Relaxed point defects in Ag2BeSnTe4 (I-42m)

Each is one defect in a periodic cell, named by the atoms that it adds and removes. Nearby atoms may have rearranged, and its site needn't be the most stable one. Unless it was free, the lattice is the bulk crystal's, which may come from another functional.

One interstitial S atom (Ag16Be8SSn8Te32), relaxed in r2SCAN+rVV10 with the lattice free:
65
Lattice="-12.1517 0.0834 -0.0427 0.0831 -12.1905 0.0488 0.0446 -0.0514 13.0299" pbc="T T T"
Be -6.057 -6.076 0.034
Sn -9.131 -3.042 0.04
Be -0.022 -0.057 0.041
Be -6.074 -12.078 0.063
Sn -9.056 -9.186 0.065
Sn -2.953 -9.153 0.072
Be -11.845 -6.165 0.218
Te -4.711 -4.675 1.55
Te -1.332 -1.568 1.51
Te -7.481 -1.297 1.535
Te -10.747 -10.798 1.621
Te -4.583 -10.843 1.612
Te -7.309 -7.57 1.563
Te -1.354 -7.437 1.618
Te -10.384 -4.82 1.832
Ag -12.039 -3.122 3.187
Ag -6.097 -2.968 3.214
Ag -2.956 -0.129 3.176
Ag -5.923 -9.191 3.344
Ag 0.015 -9.126 3.258
Ag -3.033 -6.003 3.282
Ag -9.148 0.026 3.284
Ag -8.742 -6.329 3.509
Te -7.666 -10.5 5.025
Te -1.628 -10.537 4.951
Te -10.462 -7.781 5.026
Te -4.327 -7.719 5.024
Te -7.656 -4.359 5.04
Te -1.611 -4.423 5.031
Te -10.5 -1.659 4.983
Te -4.4 -1.67 4.966
Sn 0.091 -12.142 6.489
Be -2.964 -9.162 6.523
Sn -6.023 -6.065 6.548
Be -3.009 -3.023 6.516
Sn -6.077 0.005 6.491
Be -9.039 -9.118 6.565
Sn 0.046 -6.116 6.561
Be -9.115 -3.021 6.55
Te -1.698 -1.522 7.979
Te -10.398 -10.493 8.086
Te -4.379 -10.472 8.074
Te -1.519 -7.898 8.083
Te -7.707 -7.698 8.088
Te -10.466 -4.394 8.111
Te -4.371 -4.398 8.084
Te -7.719 -1.656 8.059
Ag -12.015 -2.64 9.533
Ag -3.155 -6.369 9.583
Ag -8.993 -12.143 9.784
Ag -3.031 -12.131 9.803
Ag -6.029 -9.058 9.785
Ag -9.109 -6.072 9.835
Ag -6.091 -3.062 9.782
Ag -12.053 -9.17 9.86
Te -1.812 -4.304 10.939
Te -7.334 -10.782 11.521
Te -7.388 -4.748 11.531
Te -10.686 -1.318 11.502
Te -4.834 -1.26 11.459
Te -1.287 -10.929 11.582
Te -10.621 -7.57 11.588
Te -4.597 -7.527 11.574
S 0.003 -4.511 12.526
Sn -3.21 -2.947 12.951
